Relaxed surfaces of Mg2Ni2Ta2O9 (P-3c1)

Miller indices refer to the conventional cell with roughly a = 5.2 Å, c = 14.1 Å. A slab's termination, or an adsorbate's site, needn't be the most stable one. Unless it was free, the lattice is the bulk crystal's, which may come from another functional.

A (01-12) slab (20 Mg, 20 Ni, 90 O and 20 Ta atoms), relaxed in r2SCAN+rVV10+U with the first 58 atoms held:
150
Lattice="5.1324 0 0 0 16.5061 0 0 0 34.7753" pbc="T T F"
O 1.806 2.239 13.705
O 0.76 10.492 13.705
Ni 2.566 4.135 14.174
Ni 0 12.388 14.174
Ta 0 6.451 14.452
Ta 2.566 14.704 14.452
O 3.307 0.156 14.724
O 4.391 8.409 14.724
O 4.172 3.029 14.94
O 3.526 11.282 14.94
O 3.413 5.838 14.981
O 4.286 14.091 14.981
Mg 2.566 7.821 15.334
Mg 0 16.074 15.334
Mg 2.566 1.754 15.696
Mg 0 10.007 15.696
O 1.72 3.738 16.049
O 0.846 11.991 16.049
O 0.96 6.546 16.09
O 1.606 14.799 16.09
O 0.741 1.166 16.306
O 1.825 9.419 16.306
Ta 0 3.124 16.579
Ta 2.566 11.377 16.579
Ni 2.566 5.44 16.856
Ni 0 13.693 16.856
O 3.326 7.336 17.325
O 4.372 15.589 17.325
O 3.65 1.858 17.388
O 4.049 10.111 17.388
O 4.372 4.633 17.45
O 3.326 12.886 17.45
Ni 0 6.528 17.919
Ni 2.566 14.781 17.919
Ta 0 0.592 18.197
Ta 2.566 8.845 18.197
O 0.741 2.549 18.47
O 1.825 10.802 18.47
O 1.606 5.422 18.685
O 0.846 8.231 18.726
O 0.96 13.675 18.685
O 1.72 16.484 18.726
Mg 2.566 1.962 19.08
Mg 0 10.215 19.08
Mg 0 4.148 19.441
Mg 2.566 12.401 19.441
O 4.172 0.687 19.835
O 4.286 6.131 19.794
O 3.526 8.94 19.835
O 3.413 14.384 19.794
O 3.307 3.56 20.051
O 4.391 11.813 20.051
Ta 2.566 5.517 20.324
Ta 0 13.77 20.324
Ni 0 7.834 20.601
Ni 2.566 16.087 20.601
O 1.806 1.477 21.07
O 0.76 9.73 21.07
O 3.541 6.486 7.54
O 4.158 14.739 7.54
Mg 5.11 5.611 8.277
Mg 2.589 13.864 8.277
O 0.873 7.419 8.583
O 1.693 15.672 8.583
O 1.681 4.771 8.824
O 0.886 13.024 8.824
Ta 2.534 6.634 9.046
Ta 0.032 14.887 9.046
Ni 2.609 0.586 9.527
Ni 5.089 8.839 9.527
O 3.287 2.448 9.847
O 4.411 10.702 9.847
O 4.023 5.317 9.89
O 3.676 13.57 9.89
O 3.31 8.173 9.992
O 4.389 16.426 9.992
Ni 5.034 1.75 10.594
Ta 2.534 4.053 10.565
Ni 2.664 10.003 10.594
Ta 0.032 12.306 10.565
O 1.815 6.021 11.012
O 0.751 14.274 11.012
O 1.568 0.677 11.212
O 0.819 3.428 11.196
O 0.998 8.93 11.212
O 1.747 11.681 11.196
Mg 5.117 5.393 11.58
Mg 2.582 13.646 11.58
Mg 2.576 7.556 11.97
Mg 5.122 15.809 11.97
O 3.469 4.123 12.274
O 4.229 12.376 12.274
O 4.291 1.32 12.383
O 3.407 9.573 12.383
O 4.414 7.023 12.558
O 3.284 15.276 12.558
Ta 2.545 0.729 12.859
Ta 0.021 8.982 12.859
Ni 5.108 3.068 13.105
Ni 2.591 11.321 13.105
O 0.741 4.93 13.59
O 1.825 13.183 13.59
O 1.486 7.721 13.654
O 1.08 15.974 13.654
O 1.08 4.248 21.121
O 1.486 12.501 21.121
O 1.825 7.038 21.186
O 0.741 15.291 21.186
Ni 5.107 0.648 21.67
Ni 2.591 8.901 21.67
Ta 2.545 2.987 21.916
Ta 0.021 11.24 21.916
O 3.284 4.945 22.217
O 4.414 13.198 22.217
O 4.291 2.396 22.392
O 3.407 10.649 22.392
O 4.23 7.846 22.501
O 3.469 16.099 22.501
Mg 5.122 4.413 22.806
Mg 2.576 12.666 22.806
Mg 2.582 6.576 23.195
Mg 5.117 14.829 23.195
O 0.819 0.288 23.58
O 1.568 3.039 23.563
O 1.747 8.541 23.58
O 0.998 11.292 23.563
O 0.751 5.948 23.763
O 1.815 14.201 23.763
Ni 5.034 1.966 24.181
Ta 0.032 7.916 24.21
Ni 2.664 10.219 24.181
Ta 2.534 16.169 24.21
O 4.389 3.795 24.784
O 3.31 12.049 24.784
O 3.287 1.267 24.928
O 3.676 6.652 24.885
O 4.411 9.52 24.928
O 4.023 14.905 24.885
Ni 2.609 3.13 25.248
Ni 5.09 11.383 25.248
Ta 0.032 5.335 25.729
Ta 2.534 13.588 25.729
O 0.886 7.198 25.951
O 1.681 15.451 25.951
O 1.693 4.55 26.192
O 0.873 12.803 26.192
Mg 2.589 6.357 26.498
Mg 5.11 14.61 26.498
O 4.158 5.483 27.235
O 3.541 13.737 27.235
